Relaxed structures from a DFT study of SiHCl3 adsorbed on Co/Si-terminated CoSi(100) precovered with 7.7 O per nm²

They can include metastable forms and reference structures, such as a clean host or a free molecule. Learned potentials proposed many of the starting structures, and made any amorphous part.

A slab (Cl3Co48HO9Si49), relaxed in rev-vdW-DF2 with the first 48 atoms held:
110
Lattice="12.4992 0 0 -3.1248 9.3744 0 0 0 27.5" pbc="T T F"
Co 0 2.219 6
Co 6.25 2.219 6
Co 3.125 5.344 6
Co 9.374 5.344 6
Co 0 8.469 6
Co 6.25 8.469 6
Si 0.983 0 6.055
Si 7.232 0 6.055
Si 4.107 3.125 6.055
Si 10.357 3.125 6.055
Si 0.983 6.25 6.055
Si 7.232 6.25 6.055
Si 4.687 0.58 6.874
Si 10.937 0.58 6.874
Co 2.468 1.562 6.929
Co 8.718 1.562 6.929
Si 1.562 3.704 6.874
Si 7.812 3.704 6.874
Co -0.657 4.687 6.929
Co 5.593 4.687 6.929
Si -1.562 6.829 6.874
Si 4.687 6.829 6.874
Co 2.468 7.812 6.929
Co 8.718 7.812 6.929
Co 4.687 2.468 8.21
Co 10.937 2.468 8.21
Co 1.562 5.593 8.21
Co 7.812 5.593 8.21
Co -1.562 8.718 8.21
Co 4.687 8.718 8.21
Si 0.58 1.562 8.264
Si 6.829 1.562 8.264
Si 3.704 4.687 8.264
Si 9.954 4.687 8.264
Si 0.58 7.812 8.264
Si 6.829 7.812 8.264
Co 5.344 0 9.138
Co 11.594 0 9.138
Si 3.125 0.983 9.084
Si 9.374 0.983 9.084
Co 2.219 3.125 9.138
Co 8.469 3.125 9.138
Si 0 4.107 9.084
Si 6.25 4.107 9.084
Co -0.906 6.25 9.138
Co 5.344 6.25 9.138
Si 3.125 7.232 9.084
Si 9.374 7.232 9.084
Co -0.026 2.236 10.393
Co 6.28 2.212 10.392
Co 3.117 5.333 10.419
Si 7.242 6.314 10.444
Co 0.009 8.481 10.4
Co 6.29 8.505 10.379
Si 7.251 0.005 10.487
Si 4.108 3.087 10.484
Si 10.341 3.121 10.519
Co 9.403 5.395 10.453
Si 0.986 6.214 10.498
Si 0.941 0.079 10.562
Si 4.737 0.582 11.271
Co 2.551 1.515 11.318
Si 1.542 3.619 11.329
Si 7.784 3.687 11.272
Co 5.559 4.659 11.271
Si 4.753 6.797 11.276
Si -1.53 6.855 11.274
Co 2.486 7.782 11.319
Si 10.911 0.623 11.351
Co -0.674 4.666 11.375
Co 8.703 1.531 11.465
Co 8.657 7.847 11.46
Co 7.756 5.594 12.474
Co 4.633 8.591 12.534
Co 4.801 2.412 12.619
Co 1.584 5.566 12.644
Si 0.639 8.027 12.645
Co -1.488 8.735 12.578
Co 10.877 2.621 12.739
Si 3.749 4.634 12.728
Si 9.885 4.719 12.816
Si 6.851 1.525 12.951
Co 2.386 3.058 13.324
Si 7.09 7.642 13.323
Co 11.858 0.244 13.414
Co 8.32 3.293 13.441
Si 6.252 4.082 13.424
Co -0.607 6.438 13.384
Si 0.115 3.674 13.549
Co 5.306 6.103 13.48
Si 3.182 7.048 13.471
Si 9.576 7.344 13.549
Co 2.252 9.326 13.54
Si 3.414 0.972 13.729
Si 9.261 1.062 13.685
O 5.994 8.791 13.985
O 0.449 5.178 14.209
O 10.173 5.855 14.152
Si 1.104 1.04 14.387
O 10.695 1.5 14.365
O 7.873 1.658 14.459
O 8.313 7.845 14.566
O 0.956 2.711 14.701
O 2.571 7.897 14.736
O 2.53 0.689 15.182
H 2.658 5.305 15.755
Cl 5.383 6.394 15.81
Si 3.839 5.207 16.632
Cl 4.536 3.297 16.728
Cl 3.49 5.948 18.49

A slab (Cl3Co48HO9Si49), relaxed in rev-vdW-DF2 with the first 48 atoms held:
110
Lattice="12.4992 0 0 -3.1248 9.3744 0 0 0 27.5" pbc="T T F"
Co 0 2.219 6
Co 6.25 2.219 6
Co 3.125 5.344 6
Co 9.374 5.344 6
Co 0 8.469 6
Co 6.25 8.469 6
Si 0.983 0 6.055
Si 7.232 0 6.055
Si 4.107 3.125 6.055
Si 10.357 3.125 6.055
Si 0.983 6.25 6.055
Si 7.232 6.25 6.055
Si 4.687 0.58 6.874
Si 10.937 0.58 6.874
Co 2.468 1.562 6.929
Co 8.718 1.562 6.929
Si 1.562 3.704 6.874
Si 7.812 3.704 6.874
Co -0.657 4.687 6.929
Co 5.593 4.687 6.929
Si -1.562 6.829 6.874
Si 4.687 6.829 6.874
Co 2.468 7.812 6.929
Co 8.718 7.812 6.929
Co 4.687 2.468 8.21
Co 10.937 2.468 8.21
Co 1.562 5.593 8.21
Co 7.812 5.593 8.21
Co -1.562 8.718 8.21
Co 4.687 8.718 8.21
Si 0.58 1.562 8.264
Si 6.829 1.562 8.264
Si 3.704 4.687 8.264
Si 9.954 4.687 8.264
Si 0.58 7.812 8.264
Si 6.829 7.812 8.264
Co 5.344 0 9.138
Co 11.594 0 9.138
Si 3.125 0.983 9.084
Si 9.374 0.983 9.084
Co 2.219 3.125 9.138
Co 8.469 3.125 9.138
Si 0 4.107 9.084
Si 6.25 4.107 9.084
Co -0.906 6.25 9.138
Co 5.344 6.25 9.138
Si 3.125 7.232 9.084
Si 9.374 7.232 9.084
Co -0.002 2.248 10.403
Co 6.265 2.224 10.396
Co 3.125 5.343 10.419
Co 9.382 5.354 10.401
Co 0.03 8.482 10.382
Co 6.238 8.487 10.391
Si 0.976 0.024 10.453
Si 7.233 0.064 10.546
Si 4.117 3.098 10.502
Si 10.349 3.122 10.533
Si 0.969 6.231 10.491
Si 7.243 6.276 10.478
Si 4.753 0.546 11.349
Si 10.894 0.548 11.319
Co 2.447 1.561 11.333
Si 7.787 3.642 11.31
Si 1.539 3.714 11.287
Co 5.637 4.668 11.327
Si -1.589 6.835 11.254
Si 4.753 6.815 11.295
Co 2.476 7.774 11.305
Co 8.796 1.541 11.441
Co -0.693 4.679 11.403
Co 8.655 7.836 11.374
Co -1.538 8.742 12.502
Co 4.534 2.356 12.601
Co 7.901 5.642 12.57
Co 4.581 8.612 12.593
Co 11.111 2.443 12.686
Si 3.767 4.683 12.664
Co 1.541 5.59 12.666
Si 0.535 7.824 12.653
Si 0.749 1.575 12.841
Si 9.947 4.773 12.944
Si 7.003 7.625 13.332
Co 11.702 0.187 13.441
Co 2.286 3.278 13.424
Co 8.423 3.284 13.378
Co -0.986 6.428 13.428
Si 3.135 7.073 13.424
Si 6.38 4.178 13.504
Co 5.283 6.112 13.512
Si 9.497 7.3 13.492
Co 2.177 9.097 13.507
Si -0.227 4.127 13.624
Si 3.028 0.887 13.721
Si 9.246 1.115 13.661
O 5.969 8.845 13.991
Si 6.522 1.369 14.072
O 5.666 2.817 14.304
O 10.687 1.503 14.386
O 1.641 1.684 14.399
O 1.189 4.502 14.388
O -1.523 4.83 14.474
O 8.271 7.911 14.546
O 8.035 1.778 14.692
O 4.003 0.281 14.861
H 2.532 6.201 15.937
Cl 5.428 6.326 15.879
Cl 3.632 3.602 16.716
Si 3.629 5.628 16.744
Cl 3.627 6.34 18.648

A slab (Cl3Co48HO9Si49), relaxed in rev-vdW-DF2 with the first 48 atoms held:
110
Lattice="12.4992 0 0 -3.1248 9.3744 0 0 0 27.5" pbc="T T F"
Co 0 2.219 6
Co 6.25 2.219 6
Co 3.125 5.344 6
Co 9.374 5.344 6
Co 0 8.469 6
Co 6.25 8.469 6
Si 0.983 0 6.055
Si 7.232 0 6.055
Si 4.107 3.125 6.055
Si 10.357 3.125 6.055
Si 0.983 6.25 6.055
Si 7.232 6.25 6.055
Si 4.687 0.58 6.874
Si 10.937 0.58 6.874
Co 2.468 1.562 6.929
Co 8.718 1.562 6.929
Si 1.562 3.704 6.874
Si 7.812 3.704 6.874
Co -0.657 4.687 6.929
Co 5.593 4.687 6.929
Si -1.562 6.829 6.874
Si 4.687 6.829 6.874
Co 2.468 7.812 6.929
Co 8.718 7.812 6.929
Co 4.687 2.468 8.21
Co 10.937 2.468 8.21
Co 1.562 5.593 8.21
Co 7.812 5.593 8.21
Co -1.562 8.718 8.21
Co 4.687 8.718 8.21
Si 0.58 1.562 8.264
Si 6.829 1.562 8.264
Si 3.704 4.687 8.264
Si 9.954 4.687 8.264
Si 0.58 7.812 8.264
Si 6.829 7.812 8.264
Co 5.344 0 9.138
Co 11.594 0 9.138
Si 3.125 0.983 9.084
Si 9.374 0.983 9.084
Co 2.219 3.125 9.138
Co 8.469 3.125 9.138
Si 0 4.107 9.084
Si 6.25 4.107 9.084
Co -0.906 6.25 9.138
Co 5.344 6.25 9.138
Si 3.125 7.232 9.084
Si 9.374 7.232 9.084
Co 6.281 2.224 10.388
Co 3.14 5.335 10.403
Co 9.406 5.372 10.383
Co -0.017 8.5 10.425
Co 6.255 8.467 10.388
Si 0.964 0.007 10.527
Co -0.003 2.237 10.455
Si 4.137 3.127 10.465
Si 10.335 3.142 10.506
Si 0.977 6.244 10.47
Si 7.251 6.273 10.504
Si 4.106 9.372 10.482
Si 10.84 0.526 11.323
Si 4.716 0.587 11.291
Si 1.579 3.718 11.271
Si 7.815 3.717 11.266
Co 5.637 4.685 11.32
Si -1.589 6.846 11.31
Si 4.708 6.809 11.275
Co 2.461 7.8 11.293
Co 2.47 1.607 11.387
Co -0.683 4.684 11.39
Co 8.708 7.817 11.426
Co 8.626 1.512 11.46
Co 10.879 2.401 12.565
Co 4.794 2.461 12.564
Co 1.588 5.559 12.581
Co 7.941 5.615 12.605
Si 0.664 7.89 12.641
Co 4.548 8.586 12.56
Si 3.732 4.685 12.654
Co -1.489 8.824 12.733
Si 0.635 1.607 12.767
Si 6.797 1.523 12.96
Si 10.065 4.673 13.012
Si 6.883 7.706 13.183
Co 11.619 0.186 13.423
Co 8.359 3.31 13.392
Co -0.76 6.441 13.409
Si 3.243 0.995 13.519
Co 5.142 6.262 13.509
Co 5.233 0.02 13.607
Si 6.305 4.136 13.569
Si 0.051 4.233 13.556
Si 3.049 7.074 13.599
Si 9.311 7.189 13.598
Si 9.214 1.106 13.742
Co 2.545 3.13 13.661
O 5.84 8.838 14.011
O 0.658 2.752 14.136
O 10.655 1.503 14.428
O -1.325 4.737 14.442
O -1.807 7.666 14.389
O 7.81 1.734 14.455
O 8.074 7.931 14.488
H 3.214 3.984 14.697
O 5.456 4.909 14.745
O 2.432 8.015 14.795
Si 2.857 2.67 15.89
Cl 1.892 0.874 16.349
Cl 4.765 2.411 16.604
Cl 1.886 4.093 17.03

A slab (Cl3Co48HO9Si49), relaxed in rev-vdW-DF2 with the first 48 atoms held:
110
Lattice="12.4992 0 0 -3.1248 9.3744 0 0 0 27.5" pbc="T T F"
Co 0 2.219 6
Co 6.25 2.219 6
Co 3.125 5.344 6
Co 9.374 5.344 6
Co 0 8.469 6
Co 6.25 8.469 6
Si 0.983 0 6.055
Si 7.232 0 6.055
Si 4.107 3.125 6.055
Si 10.357 3.125 6.055
Si 0.983 6.25 6.055
Si 7.232 6.25 6.055
Si 4.687 0.58 6.874
Si 10.937 0.58 6.874
Co 2.468 1.562 6.929
Co 8.718 1.562 6.929
Si 1.562 3.704 6.874
Si 7.812 3.704 6.874
Co -0.657 4.687 6.929
Co 5.593 4.687 6.929
Si -1.562 6.829 6.874
Si 4.687 6.829 6.874
Co 2.468 7.812 6.929
Co 8.718 7.812 6.929
Co 4.687 2.468 8.21
Co 10.937 2.468 8.21
Co 1.562 5.593 8.21
Co 7.812 5.593 8.21
Co -1.562 8.718 8.21
Co 4.687 8.718 8.21
Si 0.58 1.562 8.264
Si 6.829 1.562 8.264
Si 3.704 4.687 8.264
Si 9.954 4.687 8.264
Si 0.58 7.812 8.264
Si 6.829 7.812 8.264
Co 5.344 0 9.138
Co 11.594 0 9.138
Si 3.125 0.983 9.084
Si 9.374 0.983 9.084
Co 2.219 3.125 9.138
Co 8.469 3.125 9.138
Si 0 4.107 9.084
Si 6.25 4.107 9.084
Co -0.906 6.25 9.138
Co 5.344 6.25 9.138
Si 3.125 7.232 9.084
Si 9.374 7.232 9.084
Co 6.269 2.22 10.394
Co 3.144 5.345 10.408
Co 9.401 5.349 10.376
Co 6.243 8.489 10.356
Si 0.969 0.023 10.51
Si 7.231 0.017 10.504
Co 0.014 2.235 10.46
Si 4.123 3.118 10.468
Si 10.347 3.12 10.486
Si 0.986 6.254 10.487
Si 7.23 6.313 10.518
Co -0.004 8.518 10.472
Si 4.722 6.871 11.227
Si 4.732 0.575 11.322
Si 1.587 3.73 11.281
Si 7.813 3.698 11.264
Co 5.624 4.677 11.262
Si -1.604 6.822 11.278
Co 8.718 7.821 11.32
Si 10.817 0.48 11.361
Co 2.476 1.597 11.449
Co -0.661 4.678 11.353
Co 2.457 7.786 11.368
Co 8.647 1.526 11.487
Co 10.884 2.417 12.543
Co 7.923 5.596 12.545
Co 4.817 2.487 12.587
Co 1.595 5.564 12.612
Co -1.631 8.678 12.641
Co 4.638 8.667 12.579
Si 3.77 4.697 12.732
Si 0.6 1.566 12.775
Si 0.658 7.841 12.789
Si 10.035 4.682 12.887
Si 6.841 1.607 12.96
Co 5.384 6.166 13.25
Co 11.558 0.185 13.443
Co 8.345 3.377 13.436
Co -0.857 6.409 13.401
Si 3.296 1.183 13.547
Si 0.002 4.223 13.527
Si 6.274 4.179 13.461
Si 3.286 7.006 13.548
Si 8.988 7.259 13.55
Co 5.47 0.017 13.563
Co 2.491 3.193 13.706
Si 9.149 1.092 13.795
O 0.605 2.748 14.128
O 0.467 9.029 14.173
O -2.035 7.553 14.272
O 10.611 1.55 14.39
O -1.397 4.739 14.38
O 7.806 1.877 14.48
Si 6.36 7.523 14.526
O 5.61 8.987 14.479
H 2.969 4.228 14.671
O 2.75 7.973 14.736
O 7.961 7.999 14.721
Si 2.768 2.926 15.94
Cl 2.041 1.098 16.6
Cl 4.719 3.058 16.616
Cl 1.637 4.325 16.969

A slab (Cl3Co48HO9Si49), relaxed in rev-vdW-DF2 with the first 48 atoms held:
110
Lattice="12.4992 0 0 -3.1248 9.3744 0 0 0 27.5" pbc="T T F"
Co 0 2.219 6
Co 6.25 2.219 6
Co 3.125 5.344 6
Co 9.374 5.344 6
Co 0 8.469 6
Co 6.25 8.469 6
Si 0.983 0 6.055
Si 7.232 0 6.055
Si 4.107 3.125 6.055
Si 10.357 3.125 6.055
Si 0.983 6.25 6.055
Si 7.232 6.25 6.055
Si 4.687 0.58 6.874
Si 10.937 0.58 6.874
Co 2.468 1.562 6.929
Co 8.718 1.562 6.929
Si 1.562 3.704 6.874
Si 7.812 3.704 6.874
Co -0.657 4.687 6.929
Co 5.593 4.687 6.929
Si -1.562 6.829 6.874
Si 4.687 6.829 6.874
Co 2.468 7.812 6.929
Co 8.718 7.812 6.929
Co 4.687 2.468 8.21
Co 10.937 2.468 8.21
Co 1.562 5.593 8.21
Co 7.812 5.593 8.21
Co -1.562 8.718 8.21
Co 4.687 8.718 8.21
Si 0.58 1.562 8.264
Si 6.829 1.562 8.264
Si 3.704 4.687 8.264
Si 9.954 4.687 8.264
Si 0.58 7.812 8.264
Si 6.829 7.812 8.264
Co 5.344 0 9.138
Co 11.594 0 9.138
Si 3.125 0.983 9.084
Si 9.374 0.983 9.084
Co 2.219 3.125 9.138
Co 8.469 3.125 9.138
Si 0 4.107 9.084
Si 6.25 4.107 9.084
Co -0.906 6.25 9.138
Co 5.344 6.25 9.138
Si 3.125 7.232 9.084
Si 9.374 7.232 9.084
Co 6.277 2.211 10.371
Co 3.132 5.345 10.402
Co 9.396 5.37 10.389
Co 0.007 8.492 10.416
Co 6.248 8.484 10.373
Si 0.979 0.009 10.48
Co -0.022 2.241 10.466
Si 4.134 3.115 10.455
Si 0.965 6.254 10.483
Si 7.245 6.291 10.507
Si 4.104 9.37 10.504
Si 10.326 3.163 10.568
Si 7.804 3.705 11.217
Si 10.856 0.5 11.34
Si 4.728 0.569 11.293
Si 1.571 3.741 11.268
Co 5.593 4.669 11.296
Si -1.589 6.795 11.34
Si 4.721 6.815 11.27
Co 2.471 7.806 11.321
Co 2.496 1.64 11.353
Co 8.63 1.499 11.504
Co -0.648 4.647 11.505
Co 8.703 7.796 11.459
Co 4.793 2.424 12.56
Co 10.875 2.365 12.633
Si 3.734 4.701 12.649
Co 7.792 5.528 12.57
Co 1.627 5.613 12.593
Co 4.603 8.571 12.58
Co -1.458 8.873 12.586
Si 0.669 1.617 12.716
Si 0.618 7.885 12.675
Si 6.834 1.523 13.033
Co 8.332 3.293 13.321
Si 7.136 7.607 13.32
Si 10.375 4.53 13.437
Co -0.836 6.437 13.445
Co 11.726 0.179 13.464
Si 3.24 0.97 13.492
Si 6.206 4.011 13.496
Co 5.202 6.248 13.472
Co 5.252 0.013 13.611
Si 3.106 7.069 13.595
Si 9.697 7.398 13.59
Co 2.608 3.128 13.718
Si 0.342 4.311 13.736
Si 9.232 1.036 13.761
O 5.998 8.731 13.992
O 0.73 2.697 14.107
O 8.92 4.962 14.137
O 10.676 1.454 14.437
O 7.872 1.657 14.525
H 3.531 3.859 14.643
O 8.362 7.842 14.568
O -0.963 4.698 14.732
O 5.563 4.887 14.72
O 2.541 8.037 14.793
Si 2.941 2.717 15.941
Cl 1.858 1.025 16.502
Cl 4.844 2.344 16.622
Cl 2.104 4.272 17.015

A slab (Cl3Co48HO9Si49), relaxed in rev-vdW-DF2 with the first 48 atoms held:
110
Lattice="12.4992 0 0 -3.1248 9.3744 0 0 0 27.5" pbc="T T F"
Co 0 2.219 6
Co 6.25 2.219 6
Co 3.125 5.344 6
Co 9.374 5.344 6
Co 0 8.469 6
Co 6.25 8.469 6
Si 0.983 0 6.055
Si 7.232 0 6.055
Si 4.107 3.125 6.055
Si 10.357 3.125 6.055
Si 0.983 6.25 6.055
Si 7.232 6.25 6.055
Si 4.687 0.58 6.874
Si 10.937 0.58 6.874
Co 2.468 1.562 6.929
Co 8.718 1.562 6.929
Si 1.562 3.704 6.874
Si 7.812 3.704 6.874
Co -0.657 4.687 6.929
Co 5.593 4.687 6.929
Si -1.562 6.829 6.874
Si 4.687 6.829 6.874
Co 2.468 7.812 6.929
Co 8.718 7.812 6.929
Co 4.687 2.468 8.21
Co 10.937 2.468 8.21
Co 1.562 5.593 8.21
Co 7.812 5.593 8.21
Co -1.562 8.718 8.21
Co 4.687 8.718 8.21
Si 0.58 1.562 8.264
Si 6.829 1.562 8.264
Si 3.704 4.687 8.264
Si 9.954 4.687 8.264
Si 0.58 7.812 8.264
Si 6.829 7.812 8.264
Co 5.344 0 9.138
Co 11.594 0 9.138
Si 3.125 0.983 9.084
Si 9.374 0.983 9.084
Co 2.219 3.125 9.138
Co 8.469 3.125 9.138
Si 0 4.107 9.084
Si 6.25 4.107 9.084
Co -0.906 6.25 9.138
Co 5.344 6.25 9.138
Si 3.125 7.232 9.084
Si 9.374 7.232 9.084
Co -0.011 2.248 10.413
Co 6.292 2.221 10.397
Co 3.12 5.355 10.414
Co 9.387 5.359 10.409
Co 0.018 8.471 10.392
Co 6.254 8.505 10.375
Si 0.971 0.033 10.457
Si 7.237 0.031 10.5
Si 4.121 3.124 10.472
Si 10.347 3.127 10.549
Si 0.978 6.226 10.527
Si 7.232 6.287 10.487
Si 4.703 0.566 11.274
Si 10.887 0.563 11.347
Co 2.469 1.585 11.32
Si 1.542 3.728 11.291
Si 7.805 3.716 11.281
Co 5.585 4.679 11.31
Si -1.578 6.832 11.259
Si 4.703 6.84 11.264
Co -0.674 4.679 11.421
Co 2.448 7.793 11.359
Co 8.643 7.843 11.394
Co 8.729 1.557 11.492
Co -1.522 8.75 12.5
Co 4.743 2.397 12.558
Co 7.853 5.637 12.58
Co 4.601 8.651 12.563
Co 11.094 2.45 12.723
Co 1.638 5.572 12.745
Si 0.569 7.868 12.693
Si 3.863 4.662 12.846
Si 0.794 1.571 12.863
Si 6.792 1.524 12.975
Si 9.924 4.768 12.973
Si 7.062 7.68 13.295
Co 2.294 3.28 13.44
Co -0.964 6.441 13.423
Co 5.238 6.361 13.41
Co 11.729 0.222 13.487
Si 3.182 0.972 13.518
Co 8.304 3.322 13.459
Si 6.268 4.151 13.498
Si 9.514 7.294 13.494
Co 5.193 0.032 13.579
Si -0.222 4.136 13.63
Si 3.118 7.16 13.587
Si 9.235 1.122 13.72
O 5.979 8.843 13.985
O 10.664 1.524 14.442
O 1.84 1.639 14.4
O 1.195 4.487 14.406
O 4.891 4.662 14.396
O 7.839 1.713 14.475
O -1.511 4.852 14.479
O 8.307 7.934 14.551
O 2.459 8.041 14.802
Cl 5.449 7.054 16.586
Cl 8.195 5.139 16.706
H 8.087 7.954 17.415
Si 7.243 6.752 17.541
Cl 6.871 6.363 19.509

A slab (Cl3Co48HO9Si49), relaxed in rev-vdW-DF2 with the first 48 atoms held:
110
Lattice="12.4992 0 0 -3.1248 9.3744 0 0 0 25" pbc="T T F"
Co 0 2.219 6
Co 6.25 2.219 6
Co 3.125 5.344 6
Co 9.374 5.344 6
Co 0 8.469 6
Co 6.25 8.469 6
Si 0.983 0 6.055
Si 7.232 0 6.055
Si 4.107 3.125 6.055
Si 10.357 3.125 6.055
Si 0.983 6.25 6.055
Si 7.232 6.25 6.055
Si 4.687 0.58 6.874
Si 10.937 0.58 6.874
Co 2.468 1.562 6.929
Co 8.718 1.562 6.929
Si 1.562 3.704 6.874
Si 7.812 3.704 6.874
Co -0.657 4.687 6.929
Co 5.593 4.687 6.929
Si -1.562 6.829 6.874
Si 4.687 6.829 6.874
Co 2.468 7.812 6.929
Co 8.718 7.812 6.929
Co 4.687 2.468 8.21
Co 10.937 2.468 8.21
Co 1.562 5.593 8.21
Co 7.812 5.593 8.21
Co -1.562 8.718 8.21
Co 4.687 8.718 8.21
Si 0.58 1.562 8.264
Si 6.829 1.562 8.264
Si 3.704 4.687 8.264
Si 9.954 4.687 8.264
Si 0.58 7.812 8.264
Si 6.829 7.812 8.264
Co 5.344 0 9.139
Co 11.594 0 9.139
Si 3.125 0.983 9.084
Si 9.374 0.983 9.084
Co 2.219 3.125 9.139
Co 8.469 3.125 9.139
Si 0 4.107 9.084
Si 6.25 4.107 9.084
Co -0.906 6.25 9.139
Co 5.344 6.25 9.139
Si 3.125 7.232 9.084
Si 9.374 7.232 9.084
Co -0.017 2.231 10.413
Co 6.285 2.213 10.405
Co 3.154 5.336 10.446
Co 9.392 5.372 10.397
Si 0.984 6.245 10.447
Co -0.003 8.47 10.404
Co 6.261 8.486 10.397
Si 7.239 0.009 10.502
Si 4.135 3.111 10.451
Si 10.331 3.125 10.52
Si 7.252 6.29 10.501
Si -2.158 9.372 10.494
Si 4.712 0.597 11.286
Si 10.856 0.556 11.348
Co 2.523 1.555 11.264
Si 1.546 3.682 11.295
Si 7.804 3.727 11.282
Co 5.616 4.662 11.268
Si -1.581 6.837 11.296
Si 4.739 6.808 11.295
Co 2.475 7.798 11.321
Co -0.715 4.673 11.39
Co 8.696 7.845 11.428
Co 8.688 1.546 11.479
Co 1.492 5.571 12.493
Si 0.69 1.61 12.625
Co 4.749 2.511 12.612
Co 11.012 2.48 12.647
Co 7.935 5.655 12.612
Si 0.64 7.879 12.632
Co 4.531 8.601 12.582
Si 3.662 4.566 12.733
Co -1.502 8.785 12.651
Si 6.792 1.545 12.945
Si 9.993 4.714 12.954
Si 6.926 7.745 13.261
Co 11.682 0.255 13.446
Co 8.328 3.328 13.436
Co 5.414 6.183 13.386
Co -0.773 6.405 13.409
Co 5.21 0.051 13.545
Si 3.188 0.981 13.485
Co 2.212 3.005 13.521
Si 6.285 4.151 13.459
Si 3.037 7.137 13.597
Si 9.334 7.239 13.604
Si 9.206 1.114 13.718
Si -0.126 4.112 13.674
O 5.853 8.861 14.047
O 3.725 5.645 14.156
O 10.64 1.561 14.404
O -1.499 4.826 14.433
O -1.77 7.665 14.396
O 7.81 1.746 14.451
O 8.13 8.001 14.526
O 1.054 3.729 14.736
O 2.353 8.014 14.783
H 5.546 1.042 15.946
Cl 4.378 3.597 16.618
Cl 2.759 0.671 16.673
Si 4.589 1.58 16.934
Cl 5.232 1.231 18.835

A slab (Co48O9Si48), relaxed in rev-vdW-DF2 with the first 48 atoms held:
105
Lattice="12.4992 0 0 -3.1248 9.3744 0 0 0 27.5" pbc="T T F"
Co 0 2.219 6
Co 6.25 2.219 6
Co 3.125 5.344 6
Co 9.374 5.344 6
Co 0 8.469 6
Co 6.25 8.469 6
Si 0.983 0 6.055
Si 7.232 0 6.055
Si 4.107 3.125 6.055
Si 10.357 3.125 6.055
Si 0.983 6.25 6.055
Si 7.232 6.25 6.055
Si 4.687 0.58 6.874
Si 10.937 0.58 6.874
Co 2.468 1.562 6.929
Co 8.718 1.562 6.929
Si 1.562 3.704 6.874
Si 7.812 3.704 6.874
Co -0.657 4.687 6.929
Co 5.593 4.687 6.929
Si -1.562 6.829 6.874
Si 4.687 6.829 6.874
Co 2.468 7.812 6.929
Co 8.718 7.812 6.929
Co 4.687 2.468 8.21
Co 10.937 2.468 8.21
Co 1.562 5.593 8.21
Co 7.812 5.593 8.21
Co -1.562 8.718 8.21
Co 4.687 8.718 8.21
Si 0.58 1.562 8.264
Si 6.829 1.562 8.264
Si 3.704 4.687 8.264
Si 9.954 4.687 8.264
Si 0.58 7.812 8.264
Si 6.829 7.812 8.264
Co 5.344 0 9.138
Co 11.594 0 9.138
Si 3.125 0.983 9.084
Si 9.374 0.983 9.084
Co 2.219 3.125 9.138
Co 8.469 3.125 9.138
Si 0 4.107 9.084
Si 6.25 4.107 9.084
Co -0.906 6.25 9.138
Co 5.344 6.25 9.138
Si 3.125 7.232 9.084
Si 9.374 7.232 9.084
Co -0.024 2.239 10.396
Co 6.281 2.199 10.39
Co 3.109 5.33 10.418
Co 0.013 8.482 10.403
Co 6.286 8.511 10.375
Si 7.251 0.005 10.501
Si 4.106 3.079 10.479
Si 10.339 3.123 10.519
Co 9.398 5.4 10.461
Si 0.987 6.218 10.507
Si 7.234 6.32 10.456
Si 0.94 0.081 10.566
Co 5.569 4.626 11.225
Si 4.728 6.803 11.239
Si 4.738 0.581 11.272
Co 2.549 1.519 11.323
Si 1.547 3.628 11.334
Si 7.773 3.693 11.278
Si -1.529 6.86 11.275
Co 2.5 7.782 11.333
Si 10.907 0.62 11.354
Co -0.672 4.669 11.376
Co 8.7 1.534 11.478
Co 8.664 7.849 11.466
Co 7.748 5.611 12.486
Co 4.808 2.419 12.615
Co 4.658 8.586 12.558
Co -1.476 8.742 12.581
Co 10.873 2.625 12.732
Si 3.768 4.651 12.729
Co 1.592 5.581 12.663
Si 0.652 8.021 12.65
Si 9.884 4.724 12.813
Si 6.855 1.543 12.957
Co 2.401 3.08 13.332
Co 5.331 6.161 13.294
Co 11.856 0.247 13.414
Co 8.31 3.314 13.449
Si 6.231 4.119 13.438
Co -0.605 6.442 13.386
Si 7.096 7.648 13.422
Si 0.109 3.675 13.542
Si 3.225 7.017 13.54
Co 2.256 9.341 13.548
Si 9.585 7.353 13.556
Si 3.411 0.984 13.709
Si 9.26 1.077 13.706
O 5.996 8.812 14.036
O 10.178 5.858 14.147
O 0.444 5.177 14.202
Si 1.106 1.036 14.385
O 10.702 1.516 14.364
O 7.867 1.682 14.464
O 8.352 7.868 14.608
O 0.956 2.707 14.676
O 2.595 7.95 14.732
O 2.54 0.698 15.167
